Relaxed surfaces of Y3ZrO6 (R-3)

Miller indices refer to the conventional cell with roughly a = 9.6 Å, c = 11.3 Å. A slab's termination, or an adsorbate's site, needn't be the most stable one. Unless it was free, the lattice is the bulk crystal's, which may come from another functional.

A (0001) slab (120 O, 60 Y and 20 Zr atoms), relaxed in r2SCAN+rVV10 with the first 78 atoms held:
200
Lattice="9.4493 0 0 0 16.3666 0 0 0 33.9102" pbc="T T F"
Y 3.343 0.937 13.793
Y 6.967 2.427 13.793
O 8.414 4.184 13.811
Y 3.864 4.82 13.793
O 1.619 5.194 13.811
O 8.866 6.988 13.811
Y 8.067 9.12 13.793
Y 2.242 10.61 13.793
O 3.689 12.367 13.811
Y 8.589 13.003 13.793
O 6.344 13.378 13.811
O 4.141 15.172 13.811
O 7.434 0.23 14.182
O 1.207 1.63 14.182
O 5.533 6.322 14.182
O 2.709 8.414 14.182
O 5.932 9.814 14.182
O 0.808 14.506 14.182
Zr 0 5.456 15.094
Zr 4.725 13.639 15.094
O 3.517 1.097 16.006
O 6.74 2.497 16.006
O 3.916 4.589 16.006
O 8.242 9.281 16.006
O 2.016 10.681 16.006
O 8.641 12.772 16.006
Y 7.207 0.301 16.396
Y 1.382 1.791 16.396
O 0.583 3.923 16.378
O 7.83 5.717 16.378
Y 5.585 6.091 16.396
O 1.036 6.727 16.378
Y 2.482 8.484 16.396
Y 6.107 9.975 16.396
O 5.308 12.106 16.378
O 3.106 13.9 16.378
Y 0.86 14.274 16.396
O 5.76 14.91 16.378
Zr 4.725 2.728 16.955
Zr 0 10.911 16.955
O 8.866 1.533 17.533
Y 8.067 3.664 17.515
Y 2.242 5.154 17.515
O 3.689 6.912 17.533
Y 8.589 7.548 17.515
O 6.344 7.922 17.533
O 4.141 9.716 17.533
Y 3.343 11.848 17.515
Y 6.967 13.338 17.515
O 8.414 15.095 17.533
Y 3.864 15.731 17.515
O 1.619 16.105 17.533
O 5.533 0.867 17.904
O 2.709 2.958 17.904
O 5.932 4.358 17.904
O 0.808 9.05 17.904
O 7.434 11.142 17.904
O 1.207 12.541 17.904
Zr 0 0 18.816
Zr 4.725 8.183 18.816
O 8.242 3.825 19.729
O 2.016 5.225 19.729
O 8.641 7.316 19.729
O 3.517 12.008 19.729
O 6.74 13.408 19.729
O 3.916 15.5 19.729
O 7.83 0.261 20.1
Y 5.585 0.635 20.118
O 1.036 1.272 20.1
Y 2.482 3.029 20.118
Y 6.107 4.519 20.118
O 5.308 6.651 20.1
O 3.106 8.444 20.1
Y 0.86 8.819 20.118
O 5.76 9.455 20.1
Y 7.207 11.212 20.118
Y 1.382 12.702 20.118
O 0.583 14.834 20.1
Zr 9.408 0.052 7.622
O 7.616 0.411 8.294
O 0.517 14.672 8.317
O 1.103 1.417 8.476
O 8.305 3.898 8.619
O 1.849 5.215 8.621
O 8.7 7.107 8.624
O 3.922 15.405 8.744
O 6.528 13.387 8.836
Y 5.445 0.604 8.869
Y 2.454 3.166 8.912
O 3.675 12.174 8.87
Y 1.519 12.72 8.949
Y 6.227 4.51 9.073
Y 7.134 11.284 9.055
O 5.408 6.479 9.201
O 2.902 8.362 9.169
Y 0.779 8.587 9.172
O 5.806 9.607 9.177
Zr 9.418 5.388 9.429
Zr 4.713 13.758 9.639
Y 3.353 6.367 9.916
Y 6.922 7.87 9.894
Y 3.83 10.16 9.886
Y 8.103 14.613 9.943
Y 8.569 2.056 9.974
O 1.551 10.672 9.966
O 8.914 12.487 10.018
Y 2.114 16.141 9.984
O 3.595 1.482 10.066
O 6.329 2.408 10.084
O 4.119 4.189 10.061
O 8.442 9.634 10.088
O 6.134 15.582 10.422
O 0.786 3.532 10.548
O 2.276 13.997 10.46
O 7.642 5.564 10.651
O 1.047 6.865 10.664
Zr 9.447 10.956 11.327
Zr 4.698 2.684 11.353
O 4.732 13.542 11.623
O 8.634 1.816 12.249
O 3.605 6.67 12.228
O 6.598 7.951 12.224
O 3.981 9.948 12.19
O 8.264 14.726 12.218
O 1.981 16.193 12.245
O 0.599 9.389 12.633
Y 5.568 11.592 12.624
Y 2.545 13.932 12.625
Y 6.061 15.368 12.608
O 5.29 1.194 12.687
O 3.108 2.986 12.698
Y 0.867 3.287 12.723
O 5.729 3.991 12.661
Y 7.135 5.795 12.721
Y 1.46 7.283 12.733
O 7.847 11.172 12.691
O 1.048 12.167 12.672
Zr 9.427 16.328 12.931
Zr 4.745 8.211 13.358
Zr 4.704 13.612 20.552
Zr 0.023 5.494 20.979
O 3.72 1.464 21.249
Y 8.583 2.168 21.187
O 6.341 2.47 21.212
O 4.16 4.262 21.224
O 8.401 9.655 21.238
O 1.602 10.65 21.219
Y 7.99 14.54 21.177
Y 2.314 16.027 21.189
Y 3.389 6.454 21.302
Y 6.904 7.89 21.285
Y 3.881 10.23 21.287
O 8.85 12.433 21.277
O 0.815 3.64 21.661
O 7.468 5.629 21.665
O 1.185 7.096 21.692
O 5.468 11.875 21.72
O 2.852 13.871 21.687
O 5.844 15.152 21.682
O 4.717 8.281 22.287
Zr 4.752 2.772 22.557
Zr 0.003 10.866 22.583
O 8.402 14.957 23.246
O 1.807 16.258 23.259
O 8.663 1.924 23.362
O 7.173 7.825 23.45
O 3.315 6.24 23.488
O 5.33 1.267 23.849
O 3.12 3.047 23.827
O 5.855 3.973 23.845
O 1.007 12.188 23.822
Y 0.881 3.399 23.936
Y 7.335 5.682 23.926
O 0.535 9.336 23.892
O 7.898 11.15 23.944
Y 1.346 7.209 23.967
Y 5.619 11.663 24.025
Y 2.527 13.953 24.016
Y 6.096 15.456 23.994
Zr 4.737 8.064 24.271
Zr 0.032 0.067 24.481
O 3.644 12.215 24.733
Y 8.67 13.235 24.738
O 6.547 13.46 24.741
O 4.041 15.343 24.709
Y 3.222 0.946 24.838
Y 2.315 10.538 24.856
Y 6.995 2.29 24.998
Y 4.004 4.852 25.041
Y 7.93 9.103 24.961
O 5.774 9.648 25.04
O 2.921 8.436 25.074
O 5.527 6.417 25.166
O 7.601 0.241 25.289
O 1.144 1.558 25.292
O 0.749 14.715 25.286
O 8.346 4.039 25.434
O 1.834 5.044 25.616
O 8.932 7.15 25.593
Zr 0.042 5.403 26.288

A (21-31) slab (72 O, 36 Y and 12 Zr atoms), relaxed in r2SCAN+rVV10 with the first 42 atoms held:
120
Lattice="6.6043 0 0 -0.4669 14.6203 0 0 0 33.2671" pbc="T T F"
O -0.14 9.55 13.612
O 4.148 11.192 13.694
O 5.218 1.321 13.845
O 3.335 7.415 13.918
O 2.334 3.312 14.103
Y 0.053 2.945 14.345
O 5.785 5.056 14.264
Y 3.449 5.185 14.559
Zr 3.146 1.311 14.696
Y 1.302 8.132 14.656
Y 4.524 9.111 14.736
Y 2.377 12.057 14.833
Y 5.773 14.297 15.047
O 0.041 12.186 15.128
O 3.492 13.93 15.288
O 1.075 1.301 15.547
O 2.491 9.827 15.474
O 1.678 6.05 15.698
O 5.966 7.692 15.78
Zr 6.293 5.675 16.186
O 0.016 3.659 16.592
O 4.303 5.301 16.675
O 4.907 10.05 16.826
O 3.491 1.524 16.899
O 2.023 12.041 17.084
O 5.474 13.785 17.245
Y -0.258 11.674 17.326
Y 3.138 13.914 17.539
Y 1.457 2.24 17.636
Y 4.68 3.219 17.717
Zr 2.835 10.04 17.677
Y 2.533 6.166 17.814
Y 5.929 8.406 18.028
O 0.196 6.295 18.109
O 3.647 8.039 18.269
O 2.647 3.936 18.455
O 0.763 10.03 18.527
O 1.834 0.159 18.679
O 6.122 1.8 18.761
Zr 5.982 14.404 19.167
O -0.296 12.388 19.573
O 3.992 14.03 19.656
O 3.815 4.669 8.219
O 0.593 7.059 8.224
O 5.9 2.031 8.319
O 2.645 0.427 8.394
O 4.767 13.386 8.355
Y 0.382 0.08 8.461
Y 3.7 2.466 8.54
Y 1.894 8.937 8.712
Y 5.166 6.403 8.837
Zr 2.806 13.104 8.804
Y 1.851 5.448 8.965
Y 5.76 11.498 9.158
O 0.008 9.538 9.327
O 3.405 11.096 9.28
O 3.152 7.225 9.358
O 1.881 3.176 9.671
O 0.747 12.979 9.741
O 6.304 4.879 9.868
Zr 6.493 2.851 10.11
O 0.206 0.807 10.631
O 4.466 2.442 10.637
O 3.206 13.375 10.941
O 5.133 7.245 11.06
O 2.209 9.079 11.093
O 5.463 10.922 11.332
Y -0.045 8.865 11.412
Y 3.198 11.077 11.482
Zr 2.99 7.111 11.603
Y 1.171 14.044 11.723
Y 4.886 0.446 11.791
Y 2.694 3.316 11.822
O 0.352 3.38 12.123
Y 6.158 5.544 12.091
O 3.796 5.18 12.312
O 2.847 1.126 12.509
O 0.996 7.147 12.605
O 1.494 11.91 12.696
O 5.815 13.6 12.819
Zr 6.096 11.591 13.2
O 5.016 4.148 19.775
O 3.179 10.229 19.839
O 2.177 6.185 20.056
O 5.721 8.013 20.238
Y -0.16 5.781 20.31
Y 3.379 7.992 20.569
Y 1.125 10.878 20.553
Y 4.375 11.9 20.643
Zr 3.079 4.352 20.699
Y 2.705 0.202 20.823
O 0.393 0.486 21.082
O 3.591 2.171 21.107
Y 5.904 2.485 21.057
O 0.89 4.041 21.334
O 2.322 12.532 21.428
O 1.635 8.936 21.746
O 5.832 10.561 21.75
Zr 6.219 8.505 22.225
O -0.087 6.517 22.499
O 4.245 8.238 22.724
O 4.703 12.943 22.69
O 3.245 4.274 22.796
O 2.405 0.121 23.046
O 5.562 1.87 23.205
Y -0.363 14.406 23.242
Y 4.435 5.988 23.434
Zr 2.627 12.733 23.528
Y 1.23 5.03 23.553
Y 3.182 2.139 23.651
Y 2.378 8.863 23.854
Y 5.6 11.178 23.922
O 0.664 12.546 24.008
O 0.176 9.298 24.057
O 3.341 10.897 24.092
O 2.504 6.711 24.235
O 1.336 2.944 24.39
O 5.874 4.709 24.557
Zr 5.961 2.755 24.981
O 4.143 2.509 25.498

A (21-34) slab (96 O, 48 Y and 16 Zr atoms), relaxed in r2SCAN+rVV10 with the first 58 atoms held:
160
Lattice="6.6043 0 0 0.3113 21.0294 0 0 0 30.9172" pbc="T T F"
O 3.647 2.085 12.363
O 2.647 10.904 12.413
O 6.62 12.786 12.371
O 5.063 9.535 12.466
Y 2.688 17.53 12.634
O 0.352 17.222 12.725
Y 5.929 2.279 12.757
O 1.834 19.645 12.783
Y 1.302 5.658 12.906
Y 4.524 5.457 13.867
Y 6.502 8.836 14.015
O 4.303 12.5 13.99
O 5.785 14.922 14.047
Y 3.449 14.614 14.139
O 0.763 1.58 14.306
O 3.179 0.211 14.359
Zr 2.835 2.423 14.422
O 6.464 6.518 14.444
O 2.179 9.03 14.41
Zr 6.293 12.938 14.422
O 3.803 16.845 14.435
O 6.122 19.358 14.401
O 4.907 3.266 14.539
O 2.491 4.635 14.486
Y 2.533 11.262 14.706
O 0.196 10.953 14.797
Y 6.084 17.039 14.829
O 1.678 13.376 14.855
Y 1.457 20.419 14.978
Y 4.68 20.217 15.939
Y 6.346 2.568 16.088
O 4.148 6.231 16.062
O 5.63 8.654 16.12
Y 3.294 8.345 16.211
O 3.335 14.972 16.432
O 0.919 16.341 16.379
O 6.309 0.249 16.516
O 2.023 2.761 16.482
Zr 6.137 6.669 16.495
O 3.647 10.577 16.507
O 5.966 13.089 16.474
Zr 2.991 17.184 16.495
O 5.063 18.026 16.611
O 2.647 19.396 16.558
Y 2.377 4.993 16.778
O 6.645 4.684 16.87
O 1.523 7.107 16.927
Y 5.929 10.77 16.902
Y 1.302 14.15 17.05
Y 4.524 13.948 18.012
O 4.303 20.992 18.135
O 5.474 2.385 18.192
Y 6.502 17.328 18.16
Y 3.138 2.076 18.284
O 5.81 6.82 18.546
O 3.179 8.703 18.504
O 0.763 10.072 18.451
O 2.179 17.522 18.554
O 5.62 12.816 7.827
Y 4.519 3.041 7.859
Y 0.211 6.637 7.858
O 4.186 10.488 7.929
Y 3.397 12.559 8.014
O 4.955 0.996 8.137
Zr 6.154 10.894 8.138
O 6.335 4.487 8.17
O 1.392 20.453 8.228
O 3.614 19.06 8.294
O 2.218 6.973 8.439
O 0.175 8.87 8.404
O 3.669 14.764 8.353
O 6.367 16.982 8.392
O 2.666 2.238 8.478
Zr 3.059 0.105 8.636
O 1.601 11.366 8.603
Y 5.95 14.895 8.614
Y 2.501 9.199 8.66
Y 1.499 18.355 8.67
Y 6.404 0.352 9.708
Y 4.813 18.056 9.701
O 5.739 6.547 9.827
O 4.198 4.089 9.859
O 1.035 14.313 10.032
Y 3.397 6.193 10.077
Zr 6.239 4.497 10.208
O 6.006 10.943 10.184
Zr 3.024 15.038 10.22
O 2.689 17.079 10.243
O 3.769 8.448 10.335
O 6.777 19.068 10.291
O 3.425 12.844 10.369
O 2.034 0.554 10.465
O 0.072 2.531 10.576
Y 2.432 2.773 10.604
Y 6.092 8.623 10.615
O 5.048 15.486 10.626
O 1.618 4.952 10.754
Y 1.405 11.887 10.8
Y 4.681 11.664 11.808
O 4.469 18.677 11.943
O 5.677 0.177 12.033
Y 6.741 15.138 11.965
Y 3.642 20.874 12.04
Zr 2.793 8.815 12.135
O 0.879 7.876 12.226
O 5.913 4.672 12.312
O 2.425 15.226 12.333
Zr 6.461 19.266 12.322
O 3.328 6.623 12.399
O 2.499 12.984 18.518
Zr 5.969 0.341 18.595
O 3.401 4.381 18.584
O 6.517 14.934 18.606
O 4.947 11.731 18.691
Zr 3.033 10.791 18.782
O 6.753 19.43 18.884
Y 2.496 19.762 18.877
O 1.357 0.93 18.974
Y 5.69 4.469 18.952
Y 1.145 7.943 19.109
Y 4.421 7.72 20.117
O 4.208 14.655 20.163
O 0.778 4.12 20.291
Y 6.339 10.984 20.302
Y 3.394 16.834 20.313
O 5.754 17.076 20.341
O 2.401 6.763 20.548
O 3.792 19.053 20.452
O 5.654 0.539 20.626
O 2.057 11.159 20.583
O 3.137 2.528 20.675
Zr 2.802 4.568 20.697
O 6.424 8.664 20.734
Zr 6.191 15.11 20.709
Y 2.429 13.413 20.841
O 4.791 5.294 20.886
O 6.691 13.06 21.09
O 1.628 15.517 21.058
Y 1.013 1.551 21.216
Y 6.026 19.255 21.209
Y 4.327 1.252 22.248
Y 6.481 4.712 22.303
O 4.225 8.241 22.314
Y 3.326 10.408 22.257
Zr 2.767 19.502 22.281
O 3.16 17.369 22.439
O 6.064 2.625 22.526
O 5.651 10.737 22.513
O 3.608 12.634 22.478
O 2.212 0.547 22.623
O 2.157 4.843 22.564
O 6.096 15.12 22.747
O 4.746 20.183 22.69
Zr 6.276 8.713 22.779
O 0.871 18.611 22.78
Y 2.429 7.047 22.903
O 1.64 9.119 22.988
O 0.206 6.791 23.09
Y 5.615 12.97 23.059
Y 1.307 16.566 23.058

A (11-20) slab (36 O, 18 Y and 6 Zr atoms), relaxed in r2SCAN+rVV10 with the first 22 atoms held:
60
Lattice="6.6013 0 0 -0.3185 9.2168 0 0 0 29.0735" pbc="T T F"
O 0.348 5.816 11.976
O 3.643 0.913 12.374
Y 4.832 2.781 12.599
Y 1.61 1.828 12.839
O 2.799 3.696 13.064
O 5.775 8.01 13.462
Y 3.441 8.229 13.699
O 2.327 6.31 13.873
O 6.273 1.777 14.046
Y 0.049 6.041 14.22
O 5.213 4.342 14.273
O 1.989 0.197 14.497
Zr 0 0 15.081
Zr 3.141 4.608 15.081
O 4.294 9.02 15.664
Y 6.234 3.176 15.941
O 1.069 4.875 15.889
O 0.009 7.44 16.116
O 3.956 2.907 16.289
Y 2.842 0.988 16.463
O 0.507 1.207 16.7
O 3.484 5.521 17.098
O 3.528 5.653 7.722
Y 1.527 6.45 8.131
Y 4.705 7.441 8.069
O 5.836 3.274 8.818
Y 3.638 3.725 8.832
O 2.68 8.079 8.793
Y 0.389 1.451 9.399
O 6.127 6.457 9.384
O 2.66 1.829 9.476
O 1.8 4.833 9.728
O 5.019 9.206 9.759
Zr 6.415 4.565 10.312
Zr 3.306 0.083 10.38
O 4.402 4.363 10.882
O 1.292 0.094 11.105
Y 5.979 7.783 11.284
O 0.153 2.76 11.359
O 3.674 7.495 11.531
Y 2.649 5.519 11.773
Y 4.666 7.371 17.35
Y 1.405 6.358 17.643
O 2.557 8.292 17.637
O 5.908 3.384 18.207
Y 3.622 3.683 18.467
O 2.658 1.643 18.625
O 6.083 6.421 18.768
Y 0.347 1.418 19.025
O 4.939 9.043 18.994
O 1.767 4.739 19.206
Zr 2.89 8.899 19.649
Zr 6.405 4.43 20.054
O 4.368 4.672 20.326
O 0.971 8.996 20.272
Y 5.93 7.629 20.592
O 0.161 2.677 20.726
Y 2.664 5.886 20.948
O 3.759 7.787 21.164
O 0.487 5.911 21.369

A (0001) slab (36 O, 18 Y and 6 Zr atoms), relaxed in r2SCAN+rVV10 with the first 20 atoms held:
60
Lattice="9.4475 0 0 4.7238 8.1818 0 0 0 25.5425" pbc="T T F"
O 10.256 3.593 11.368
O 7.431 5.686 11.368
O 10.656 7.086 11.368
O 3.688 1.456 11.739
O 6.343 2.466 11.739
O 4.14 4.26 11.739
Y 8.587 2.092 11.757
Y 12.79 6.39 11.757
Y 6.966 7.881 11.757
Zr 9.448 5.455 12.315
O 7.829 0.261 12.891
Y 5.584 0.635 12.873
O 1.035 1.272 12.891
Y 2.482 3.028 12.873
Y 6.106 4.519 12.873
O 5.307 6.649 12.891
O 8.239 3.824 13.262
O 11.464 5.224 13.262
O 8.639 7.316 13.262
Zr 0 0 14.174
O 7.579 0.227 7.646
O 1.131 1.505 7.646
O 5.461 6.45 7.646
Y 3.194 0.892 8.163
Y 7.077 2.32 8.163
Y 3.899 4.969 8.163
O 8.344 4.034 8.284
O 11.229 5.209 8.284
O 8.769 7.12 8.284
Zr 0 0 8.428
Y 10.301 3.362 8.97
Y 7.209 5.762 8.97
Y 10.833 7.24 8.97
O 5.341 1.238 9.139
O 3.126 2.938 9.139
O 5.705 4.006 9.139
O 8.688 1.646 9.675
O 13.126 6.701 9.675
O 6.529 8.016 9.675
Zr 4.724 2.727 10.41
O 5.468 0.929 15.005
O 2.794 2.982 15.005
O 5.909 4.271 15.005
O 8.918 1.573 15.468
Y 8.052 3.668 15.513
Y 11.692 5.139 15.513
O 13.073 6.937 15.468
Y 8.599 7.556 15.513
O 6.351 7.853 15.468
Zr 4.724 2.727 16.174
Y 7.269 0.442 16.699
Y 1.472 1.666 16.699
Y 5.431 6.074 16.699
O 3.588 1.213 16.933
O 6.603 2.501 16.933
O 3.98 4.468 16.933
O 10.14 3.751 17.031
O 7.626 5.707 17.031
O 10.577 6.906 17.031
Zr 9.448 5.455 17.739

A (21-31) slab (48 O, 24 Y and 8 Zr atoms), relaxed in r2SCAN+rVV10 with the first 32 atoms held:
80
Lattice="6.6013 0 0 -0.4777 14.61 0 0 0 27.0695" pbc="T T F"
Y 3.441 5.179 11.344
Y 1.292 8.122 11.44
Zr 3.141 1.306 11.481
Y 4.513 9.101 11.522
Y 2.364 12.044 11.618
Y 5.756 14.282 11.832
O 0.03 12.174 11.913
O 3.478 13.916 12.074
O 1.069 1.297 12.332
O 2.48 9.816 12.258
O 1.671 6.043 12.483
O 5.955 7.683 12.566
Zr 6.283 5.667 12.971
O 0.009 3.651 13.376
O 4.294 5.292 13.459
O 4.895 10.037 13.61
O 3.484 1.518 13.684
O 2.009 12.029 13.868
O 5.457 13.77 14.029
Y -0.269 11.662 14.11
Y 3.123 13.901 14.324
Y 1.451 2.233 14.42
Y 4.673 3.213 14.502
Zr 2.823 10.028 14.461
Y 2.523 6.155 14.598
Y 5.915 8.394 14.812
O 0.189 6.286 14.893
O 3.637 8.028 15.054
O 2.64 3.928 15.238
O 0.751 10.019 15.312
O 1.83 0.154 15.463
O 6.114 1.795 15.546
O 2.284 9.102 8.05
O 3.31 13.307 7.981
O 4.938 7.437 8.065
O 5.512 10.748 8.113
Y 0.014 8.822 8.214
Y 3.312 11.126 8.314
Y 5.026 0.356 8.588
Y 2.316 3.42 8.589
Zr 2.965 7.221 8.551
Y 1.415 14.111 8.724
Y 5.979 5.571 8.88
O 3.052 1.351 8.98
O 0.259 3.583 9.009
O 3.652 5.144 9.089
O 0.905 7.105 9.45
O 1.5 11.855 9.464
O 5.923 13.602 9.6
Zr 6.117 11.561 9.918
O -0.16 9.512 10.384
O 4.099 11.139 10.417
O 5.214 1.311 10.669
O 3.342 7.427 10.678
O 2.332 3.25 10.864
Y 0.033 2.958 11.113
O 5.708 5.07 11.058
Zr 5.966 14.339 15.989
O -0.392 12.358 16.3
O 3.204 10.312 16.535
O 3.974 14.081 16.451
O 4.961 4.205 16.667
O 2.365 6.024 16.921
O 5.575 7.828 16.967
Y 0.016 5.779 17.196
Zr 2.909 4.025 17.28
Y 1.061 10.966 17.436
Y 3.184 8.137 17.469
Y 4.325 11.831 17.527
Y 2.64 0.127 17.633
Y 5.888 2.383 17.698
O 0.984 3.708 17.739
O 0.419 0.486 17.831
O 3.638 2.163 17.952
O 1.359 8.997 18.208
O 2.362 12.663 18.18
O 5.792 10.644 18.503
Zr 6.052 8.415 18.875
O -0.014 6.536 19.122
O 4.152 8.377 19.284
